Relaxed structures from a DFT study of B on O's site in HfZrO4 (P-1)

They can include metastable forms and reference structures, such as a clean host or a free molecule. Learned potentials proposed many of the starting structures, and made any amorphous part.

A periodic cell (BHf12O47Zr12, charge -2, net moment 1 μB), relaxed in DD-RSH-CAM:
72
Lattice="-6.0065 5.1987 -5.2178 -6.0416 -5.2094 -5.2139 -3.3502 0.0228 10.493" pbc="T T T"
O -8.498 -0.802 -7.023
Zr -10.244 0.208 -6.766
Hf -7.363 -2.386 -6.343
Hf -7.339 2.831 -6.294
O -9.079 1.752 -6.035
O -10.953 -1.27 -5.311
O -6.424 -3.841 -5.142
O -6.244 1.27 -5.089
O -11.375 1.294 -5.028
O -8.134 -1.689 -4.433
O -8.071 3.509 -4.418
Hf -9.802 -2.813 -4.117
Hf -9.777 2.412 -4.123
Zr -12.043 -0.21 -3.66
Zr -6.924 -0.22 -3.68
O -8.621 0.907 -3.374
O -10.467 -1.34 -2.711
O -5.372 -1.341 -2.699
O -5.354 3.74 -2.662
O -5.808 1.299 -2.458
O -5.936 -3.808 -2.382
O -10.93 1.353 -2.434
O -7.682 -0.893 -1.79
O -2.519 -0.871 -1.803
O -7.613 4.326 -1.788
O -12.725 -0.861 -1.711
Zr -9.374 0.228 -1.481
Zr -4.234 0.206 -1.514
Zr -14.373 0.273 -1.301
Hf -6.45 2.808 -1.051
Hf -6.481 -2.37 -1.024
O -8.163 1.714 -0.75
O -3.092 1.776 -0.841
O -8.185 -3.48 -0.709
O -10.023 -1.264 -0.094
O -4.905 -1.25 -0.088
O -10.467 1.307 0.141
O -5.349 1.272 0.162
O -7.202 3.487 0.844
O -12.205 -1.966 0.932
O -7.213 -1.71 0.882
Hf -8.927 2.405 1.135
Hf -8.928 -2.846 1.188
B -13.328 0.378 1.323
Zr -11.189 -0.196 1.519
Zr -0.729 -0.15 1.537
Zr -6.023 -0.196 1.572
O -2.567 0.916 1.838
O -7.738 -4.345 1.892
O -7.738 0.897 1.851
O -4.452 -1.34 2.52
O -9.52 -1.385 2.584
O -9.575 3.853 2.554
O -10.074 -3.875 2.771
O -10.041 1.354 2.77
O -4.877 1.359 2.764
O -6.692 -0.748 3.493
Zr -8.487 0.233 3.743
Zr -3.285 0.232 3.714
Hf -5.591 -2.354 4.177
Hf -5.54 2.791 4.197
O -7.459 -3.158 4.257
O -7.31 1.768 4.447
O -3.993 -1.255 5.14
O -9.188 -1.199 5.167
O -9.128 3.917 5.166
O -4.431 1.249 5.374
O -6.292 -1.764 6.089
Hf -8.107 -2.783 6.306
Hf -7.998 2.382 6.368
Zr -5.108 -0.216 6.803
O -6.886 0.81 7.058

A periodic cell (BHf12O47Zr12, charge -3), relaxed in DD-RSH-CAM:
72
Lattice="-6.0065 5.1987 -5.2178 -6.0416 -5.2094 -5.2139 -3.3502 0.0228 10.493" pbc="T T T"
O -8.474 -0.806 -7.005
Zr -10.236 0.185 -6.884
Hf -7.34 -2.377 -6.342
Hf -7.353 2.825 -6.288
O -9.077 1.749 -6.01
O -10.965 -1.28 -5.295
O -6.402 -3.842 -5.144
O -6.227 1.293 -5.073
O -11.404 1.312 -5.016
O -8.119 -1.693 -4.424
O -8.078 3.512 -4.414
Hf -9.797 -2.8 -4.128
Hf -9.778 2.393 -4.134
Zr -12.042 -0.205 -3.675
Zr -6.905 -0.207 -3.677
O -8.613 0.906 -3.367
O -10.462 -1.337 -2.72
O -5.361 -1.342 -2.695
O -5.417 3.698 -2.624
O -5.977 -3.801 -2.389
O -10.927 1.348 -2.44
O -5.813 1.283 -2.44
O -7.673 -0.889 -1.787
O -2.524 -0.869 -1.806
O -7.632 4.323 -1.771
O -12.709 -0.853 -1.703
Zr -9.376 0.221 -1.476
Zr -4.238 0.212 -1.515
Zr -14.36 0.273 -1.295
Hf -6.477 -2.375 -1.021
Hf -6.459 2.798 -1.028
O -3.085 1.783 -0.843
O -8.189 -3.472 -0.714
O -8.17 1.703 -0.738
O -10.008 -1.272 -0.119
O -4.905 -1.245 -0.085
O -10.481 1.311 0.13
O -5.347 1.27 0.165
O -12.111 -2.068 0.929
O -7.218 -1.706 0.885
O -7.219 3.488 0.859
Hf -8.947 2.393 1.141
Hf -8.941 -2.833 1.184
B -13.354 0.364 1.362
Zr -11.287 -0.198 1.517
Zr -0.729 -0.151 1.545
Zr -6.025 -0.199 1.573
O -7.734 0.899 1.846
O -2.572 0.914 1.832
O -7.743 -4.34 1.893
O -4.457 -1.344 2.52
O -9.502 -1.384 2.588
O -9.584 3.857 2.55
O -10.076 -3.87 2.768
O -10.031 1.367 2.783
O -4.876 1.359 2.755
O -6.69 -0.739 3.494
Zr -8.496 0.245 3.742
Zr -3.283 0.23 3.713
Hf -5.582 -2.351 4.172
Hf -5.522 2.783 4.18
O -7.45 -3.156 4.259
O -7.312 1.794 4.429
O -3.989 -1.264 5.138
O -9.196 -1.17 5.158
O -9.135 3.922 5.161
O -4.415 1.223 5.357
O -6.291 -1.735 6.072
Hf -8.079 -2.791 6.317
Hf -7.959 2.44 6.361
Zr -5.111 -0.21 6.802
O -6.896 0.817 7.057
